Relaxed structures from a DFT study of these cases:
- F in place of one Mo atom in the top plane of the Mo(110) surface
- F in place of one Mo atom 2.1 Å below the Mo(110) surface
- F in place of one Mo atom 4.4 Å below the Mo(110) surface

They can include metastable forms, forms that only their symmetry keeps from distorting, and reference structures, such as a clean host or a free molecule. Many lattices were held, and may come from another functional. Learned potentials proposed many of the starting structures, and made any amorphous part.

A slab (1 F and 47 Mo atoms), relaxed in rev-vdW-DF2 with the first 16 atoms held:
48
Lattice="7.7127 0 0 -2.5709 7.2716 0 0 0 24.6" pbc="T T F"
Mo 0 0 5.5
Mo 2.571 0.909 5.5
Mo 5.142 1.818 5.5
Mo 0 2.727 5.5
Mo 2.571 3.636 5.5
Mo 5.142 4.545 5.5
Mo 0 5.454 5.5
Mo 2.571 6.363 5.5
Mo 3.856 0 7.727
Mo 6.427 0.909 7.727
Mo 1.286 1.818 7.727
Mo 3.856 2.727 7.727
Mo -1.286 3.636 7.727
Mo 1.286 4.545 7.727
Mo 3.856 5.454 7.727
Mo -1.286 6.363 7.727
Mo 2.573 3.638 9.95
Mo 2.57 0.912 9.952
Mo 5.142 1.817 9.967
Mo 0.003 2.727 9.952
Mo 5.139 4.544 9.96
Mo -0.001 5.454 9.967
Mo 2.571 6.36 9.96
Mo 5.139 7.267 9.955
Mo 6.427 0.911 12.177
Mo 1.284 1.816 12.172
Mo 3.853 2.724 12.188
Mo 6.414 3.642 12.194
Mo 1.284 4.54 12.188
Mo 3.858 5.456 12.191
Mo -1.284 6.363 12.177
Mo 1.296 7.261 12.194
Mo 2.565 0.898 14.408
Mo 5.143 1.816 14.418
Mo -0.008 2.717 14.408
Mo 2.592 3.666 14.427
Mo 5.146 4.556 14.433
Mo -0.002 5.454 14.417
Mo 2.58 6.37 14.433
Mo 5.124 7.246 14.431
Mo 3.77 0.018 16.505
Mo 1.337 1.89 16.503
Mo 3.909 2.684 16.505
Mo -1.24 3.561 16.504
Mo 1.228 4.58 16.506
Mo 6.493 0.904 16.598
Mo -1.312 6.421 16.598
F 4.725 6.681 17.873

A slab (1 F and 47 Mo atoms), relaxed in rev-vdW-DF2 with the first 16 atoms held:
48
Lattice="7.7127 0 0 -2.5709 7.2716 0 0 0 24.6" pbc="T T F"
Mo 0 0 5.5
Mo 2.571 0.909 5.5
Mo 5.142 1.818 5.5
Mo 0 2.727 5.5
Mo 2.571 3.636 5.5
Mo 5.142 4.545 5.5
Mo 0 5.454 5.5
Mo 2.571 6.363 5.5
Mo 3.856 0 7.727
Mo 6.427 0.909 7.727
Mo 1.286 1.818 7.727
Mo 3.856 2.727 7.727
Mo -1.286 3.636 7.727
Mo 1.286 4.545 7.727
Mo 3.856 5.454 7.727
Mo -1.286 6.363 7.727
Mo -0.001 2.727 9.948
Mo 2.568 0.911 9.951
Mo 5.143 1.816 9.968
Mo 2.572 3.638 9.953
Mo 5.138 4.546 9.957
Mo 0 5.454 9.967
Mo 2.572 6.366 9.959
Mo 5.14 7.268 9.954
Mo 6.43 0.905 12.187
Mo 1.293 1.813 12.172
Mo 3.854 2.731 12.176
Mo 6.42 3.641 12.19
Mo 1.282 4.545 12.179
Mo 3.861 5.449 12.195
Mo -1.287 6.363 12.18
Mo 1.297 7.264 12.196
Mo 2.548 0.91 14.383
Mo 5.133 1.811 14.439
Mo -0.002 2.733 14.392
Mo 2.584 3.658 14.418
Mo 5.136 4.551 14.438
Mo -0.001 5.466 14.439
Mo 2.555 6.372 14.445
Mo 5.115 7.253 14.439
Mo 1.288 1.786 16.535
Mo 3.838 2.731 16.462
Mo -1.23 3.582 16.51
Mo 1.235 4.432 16.521
Mo -1.205 6.421 16.529
Mo 6.468 0.974 16.562
Mo 1.248 7.255 16.583
F 2.85 7.113 17.982

A slab (1 F and 47 Mo atoms), relaxed in rev-vdW-DF2 with the first 16 atoms held:
48
Lattice="7.7127 0 0 -2.5709 7.2716 0 0 0 24.6" pbc="T T F"
Mo 0 0 5.5
Mo 2.571 0.909 5.5
Mo 5.142 1.818 5.5
Mo 0 2.727 5.5
Mo 2.571 3.636 5.5
Mo 5.142 4.545 5.5
Mo 0 5.454 5.5
Mo 2.571 6.363 5.5
Mo 3.856 0 7.727
Mo 6.427 0.909 7.727
Mo 1.286 1.818 7.727
Mo 3.856 2.727 7.727
Mo -1.286 3.636 7.727
Mo 1.286 4.545 7.727
Mo 3.856 5.454 7.727
Mo -1.286 6.363 7.727
Mo 5.136 4.537 9.946
Mo 0.002 0.004 9.963
Mo 2.574 0.913 9.959
Mo 5.149 1.82 9.953
Mo 0.003 2.726 9.968
Mo 2.571 3.643 9.953
Mo 0.003 5.457 9.963
Mo 2.57 6.365 9.968
Mo -1.316 6.319 12.122
Mo 3.907 0.017 12.178
Mo 6.428 0.906 12.193
Mo 1.284 1.872 12.178
Mo 3.87 2.747 12.181
Mo -1.283 3.645 12.184
Mo 1.282 4.545 12.193
Mo 3.864 5.459 12.184
F 2.14 0.3 13.701
Mo 5.109 1.802 14.404
Mo -0.033 2.737 14.433
Mo 2.566 3.599 14.405
Mo 5.139 4.541 14.429
Mo 2.592 6.335 14.433
Mo 7.706 0.011 14.507
Mo 0.013 5.451 14.507
Mo 3.797 2.643 16.436
Mo 6.403 0.872 16.542
Mo 1.217 1.807 16.522
Mo 1.258 4.509 16.542
Mo 1.299 7.203 16.522
Mo 6.396 3.638 16.561
Mo 3.869 5.425 16.561
Mo -1.28 6.371 16.608

A slab (1 F and 47 Mo atoms), relaxed in rev-vdW-DF2 with the first 16 atoms held:
48
Lattice="7.7127 0 0 -2.5709 7.2716 0 0 0 24.6" pbc="T T F"
Mo 0 0 5.5
Mo 2.571 0.909 5.5
Mo 5.142 1.818 5.5
Mo 0 2.727 5.5
Mo 2.571 3.636 5.5
Mo 5.142 4.545 5.5
Mo 0 5.454 5.5
Mo 2.571 6.363 5.5
Mo 3.856 0 7.727
Mo 6.427 0.909 7.727
Mo 1.286 1.818 7.727
Mo 3.856 2.727 7.727
Mo -1.286 3.636 7.727
Mo 1.286 4.545 7.727
Mo 3.856 5.454 7.727
Mo -1.286 6.363 7.727
Mo 2.572 3.646 9.95
Mo 2.568 0.911 9.962
Mo 5.146 1.819 9.951
Mo 0.011 2.719 9.968
Mo 5.139 4.547 9.957
Mo 0 5.449 9.951
Mo 2.562 6.369 9.973
Mo 5.132 7.267 9.95
Mo 1.308 1.802 12.119
Mo 3.841 0.011 12.182
Mo 6.428 0.906 12.19
Mo 3.873 2.724 12.176
Mo -1.285 3.636 12.172
Mo 1.288 4.545 12.19
Mo 3.852 5.457 12.167
Mo -1.278 6.348 12.176
F 1.779 1.473 14.431
Mo 5.114 1.829 14.424
Mo -0.074 2.779 14.421
Mo 2.635 3.673 14.429
Mo 5.129 4.554 14.42
Mo -0.02 5.476 14.424
Mo 2.553 6.376 14.423
Mo 5.128 7.2 14.43
Mo 6.421 0.895 16.538
Mo 1.284 1.819 16.496
Mo 3.891 2.712 16.534
Mo 1.297 4.555 16.538
Mo -1.26 6.336 16.533
Mo 1.322 7.247 16.546
Mo -1.271 3.625 16.576
Mo 3.848 5.459 16.592

A slab (1 F and 47 Mo atoms), relaxed in rev-vdW-DF2 with the first 16 atoms held:
48
Lattice="7.7127 0 0 -2.5709 7.2716 0 0 0 24.6" pbc="T T F"
Mo 0 0 5.5
Mo 2.571 0.909 5.5
Mo 5.142 1.818 5.5
Mo 0 2.727 5.5
Mo 2.571 3.636 5.5
Mo 5.142 4.545 5.5
Mo 0 5.454 5.5
Mo 2.571 6.363 5.5
Mo 3.856 0 7.727
Mo 6.427 0.909 7.727
Mo 1.286 1.818 7.727
Mo 3.856 2.727 7.727
Mo -1.286 3.636 7.727
Mo 1.286 4.545 7.727
Mo 3.856 5.454 7.727
Mo -1.286 6.363 7.727
Mo 2.573 0.912 9.956
Mo 5.144 1.817 9.955
Mo 0.008 2.722 9.964
Mo 2.569 3.638 9.955
Mo 5.143 4.546 9.961
Mo 0.001 5.449 9.955
Mo 2.563 6.369 9.964
Mo 5.137 7.271 9.955
Mo 3.846 0.009 12.19
Mo 6.429 0.912 12.171
Mo 1.298 1.812 12.19
Mo 3.843 2.708 12.195
Mo 6.426 3.634 12.163
Mo 1.288 4.547 12.171
Mo 3.855 5.452 12.163
Mo -1.273 6.381 12.182
Mo 0.023 0.006 14.393
Mo 5.107 1.811 14.416
Mo -0.009 2.726 14.379
Mo 2.576 3.601 14.416
Mo 5.146 4.551 14.362
Mo -0.002 5.477 14.393
Mo 2.573 6.354 14.379
Mo -1.317 6.319 16.433
Mo 6.46 0.922 16.501
Mo 1.179 1.853 16.514
Mo 3.895 2.781 16.496
Mo 6.421 3.609 16.521
Mo 1.287 4.58 16.5
Mo 3.834 5.439 16.521
Mo 1.354 7.183 16.514
F 2.942 1.434 17.872

A slab (1 F and 47 Mo atoms), relaxed in rev-vdW-DF2 with the first 16 atoms held:
48
Lattice="7.7127 0 0 -2.5709 7.2716 0 0 0 24.6" pbc="T T F"
Mo 0 0 5.5
Mo 2.571 0.909 5.5
Mo 5.142 1.818 5.5
Mo 0 2.727 5.5
Mo 2.571 3.636 5.5
Mo 5.142 4.545 5.5
Mo 0 5.454 5.5
Mo 2.571 6.363 5.5
Mo 3.856 0 7.727
Mo 6.427 0.909 7.727
Mo 1.286 1.818 7.727
Mo 3.856 2.727 7.727
Mo -1.286 3.636 7.727
Mo 1.286 4.545 7.727
Mo 3.856 5.454 7.727
Mo -1.286 6.363 7.727
Mo 2.591 0.895 9.911
Mo 0.006 2.722 9.947
Mo 5.141 4.545 9.947
Mo 5.162 1.808 9.952
Mo 2.576 3.64 9.967
Mo 0.016 5.438 9.952
Mo 2.565 6.367 9.958
Mo 5.14 7.266 9.967
F 2.985 0.616 12.147
Mo 6.398 0.917 12.174
Mo 1.187 1.887 12.168
Mo 3.908 2.74 12.18
Mo 6.396 3.658 12.171
Mo 1.268 4.569 12.174
Mo 3.845 5.462 12.172
Mo -1.281 6.31 12.18
Mo 7.705 0 14.402
Mo 5.161 1.821 14.422
Mo 0.001 2.726 14.42
Mo 2.569 3.643 14.402
Mo 5.14 4.546 14.423
Mo 0.003 5.435 14.422
Mo 2.562 6.369 14.395
Mo 2.581 0.902 14.48
Mo 3.839 0.013 16.529
Mo 6.423 0.909 16.539
Mo 1.308 1.802 16.532
Mo 3.849 2.748 16.544
Mo 6.407 3.651 16.535
Mo 1.284 4.549 16.539
Mo 3.819 5.481 16.521
Mo -1.307 6.363 16.544

A slab (1 F and 47 Mo atoms), relaxed in rev-vdW-DF2 with the first 16 atoms held:
48
Lattice="7.7127 0 0 -2.5709 7.2716 0 0 0 24.6" pbc="T T F"
Mo 0 0 5.5
Mo 2.571 0.909 5.5
Mo 5.142 1.818 5.5
Mo 0 2.727 5.5
Mo 2.571 3.636 5.5
Mo 5.142 4.545 5.5
Mo 0 5.454 5.5
Mo 2.571 6.363 5.5
Mo 3.856 0 7.727
Mo 6.427 0.909 7.727
Mo 1.286 1.818 7.727
Mo 3.856 2.727 7.727
Mo -1.286 3.636 7.727
Mo 1.286 4.545 7.727
Mo 3.856 5.454 7.727
Mo -1.286 6.363 7.727
Mo -0.012 2.731 9.938
Mo 5.15 4.535 9.938
Mo 0.012 5.47 9.919
Mo 7.711 0 9.965
Mo 2.564 0.915 9.958
Mo 5.123 1.792 9.985
Mo 2.572 3.635 9.965
Mo 2.579 6.358 9.958
Mo 1.326 4.561 12.12
Mo -1.284 6.406 12.12
Mo 6.41 0.91 12.181
Mo 1.258 1.863 12.153
Mo 3.864 2.711 12.181
Mo -1.276 3.649 12.164
Mo 3.909 5.442 12.153
F 0.851 6.657 12.798
Mo 0.014 0.021 14.393
Mo 2.555 0.992 14.424
Mo 5.164 1.849 14.4
Mo 0.006 2.763 14.411
Mo 2.586 3.656 14.393
Mo 5.175 4.562 14.411
Mo 0.004 5.459 14.448
Mo 2.656 6.374 14.423
Mo 3.887 0.043 16.518
Mo 6.439 0.942 16.546
Mo 1.34 1.836 16.524
Mo 3.884 2.748 16.546
Mo -1.283 3.639 16.531
Mo 1.297 4.57 16.52
Mo 3.856 5.51 16.524
Mo -1.264 6.381 16.519
